Relaxed structures: Cmcm HfTe5(010) on Pm-3m FeCo(110)

1 cell of HfTe5(010) on 5 of FeCo(110), with [100] along [1-10]; the film is strained by +3.1% and +0.1% in the plane and −0.5% along its normal. The learned potential PET-MAD placed the film on the substrate, for up to three pairs of terminations. DFT then relaxed up to 6 Å on each side of the interface, with the rest of the substrate held and the rest of the film rigid, and the same atoms of each slab alone.

The interface (30 Co, 30 Fe, 4 Hf and 20 Te atoms), relaxed in r2SCAN+rVV10:
84
Lattice="0 3.9993 0 -14.1397 0 0 0 0 38.4" pbc="T T F"
Co -12.726 0 7.469
Co -9.898 0 7.469
Co -7.07 0 7.469
Co -4.242 0 7.469
Co -1.414 0 7.469
Fe -11.312 2 7.469
Fe -8.484 2 7.469
Fe -5.656 2 7.469
Fe -2.828 2 7.469
Fe 0 2 7.469
Fe -11.312 0 9.468
Fe -8.484 0 9.468
Fe -5.656 0 9.468
Fe -2.828 0 9.468
Fe 0 0 9.468
Co -12.726 2 9.468
Co -9.898 2 9.468
Co -7.07 2 9.468
Co -4.242 2 9.468
Co -1.414 2 9.468
Co -12.726 0 11.468
Co -9.898 0 11.468
Co -7.07 0 11.468
Co -4.242 0 11.468
Co -1.414 0 11.468
Fe -11.312 2 11.468
Fe -8.484 2 11.468
Fe -5.656 2 11.468
Fe -2.828 2 11.468
Fe 0 2 11.468
Fe -11.31 0.003 13.471
Fe -8.482 0.002 13.461
Fe -5.655 0.002 13.47
Fe -2.829 0.002 13.463
Fe -0.002 0.003 13.472
Co -12.726 2.002 13.46
Co -9.898 2.003 13.457
Co -7.065 2.003 13.451
Co -4.245 2.003 13.452
Co -1.414 2.003 13.458
Fe -14.133 1.998 15.448
Fe -11.318 1.998 15.447
Fe -8.462 1.999 15.441
Fe -2.849 1.999 15.444
Co -9.887 0 15.465
Co -1.425 0 15.467
Fe -5.655 1.997 15.454
Co -12.726 3.998 15.493
Co -7.068 3.998 15.48
Co -4.243 3.998 15.483
Co -9.855 1.998 17.274
Co -1.455 1.999 17.276
Co -7.062 1.996 17.362
Co -4.251 1.996 17.365
Fe -5.656 0.011 17.527
Co -12.724 1.99 17.463
Fe -11.31 3.988 17.549
Fe -0.001 3.988 17.549
Fe -8.458 3.998 17.591
Fe -2.855 3.998 17.602
Te -10.893 1.984 19.467
Te -0.412 1.985 19.467
Te -5.664 2.114 19.547
Te -8.114 0.357 20.62
Te -3.2 0.364 20.607
Hf -12.722 3.969 20.586
Hf -5.652 0.354 22.152
Te -10.225 3.758 22.367
Te -1.092 3.752 22.36
Te -12.729 1.937 22.712
Te -7.03 2.373 23.828
Te -4.278 2.383 23.84
Te -14.097 2.362 25.958
Te -11.347 2.378 25.954
Te -5.69 0.38 27.257
Hf -12.72 0.371 27.651
Te -8.274 2.388 27.93
Te -3.006 2.378 27.938
Te -10.063 0.386 29.112
Te -1.216 0.38 29.113
Hf -5.649 2.381 29.422
Te -12.767 2.367 29.829
Te -7.025 0.383 31.117
Te -4.277 0.379 31.117

The strained slab of Cmcm HfTe5(010) alone (4 Hf and 20 Te atoms), relaxed in r2SCAN+rVV10:
24
Lattice="0 3.9993 0 -14.1397 0 0 0 0 25.6" pbc="T T F"
Te -14.092 0.454 6.547
Te -11.346 0.453 6.547
Te -5.652 2.449 7.883
Hf -12.719 2.453 8.224
Te -8.269 0.45 8.577
Te -3.027 0.454 8.58
Te -10.098 2.452 9.721
Te -1.2 2.454 9.722
Hf -5.65 0.448 10.065
Te -12.719 0.452 10.402
Te -7.029 2.442 11.736
Te -4.277 2.452 11.748
Te -14.096 2.431 13.866
Te -11.346 2.447 13.862
Te -5.69 0.449 15.165
Hf -12.72 0.44 15.559
Te -3.006 2.447 15.846
Te -8.274 2.457 15.839
Te -1.215 0.449 17.021
Te -10.062 0.456 17.02
Hf -5.649 2.45 17.33
Te -12.766 2.436 17.737
Te -4.277 0.448 19.025
Te -7.024 0.452 19.026
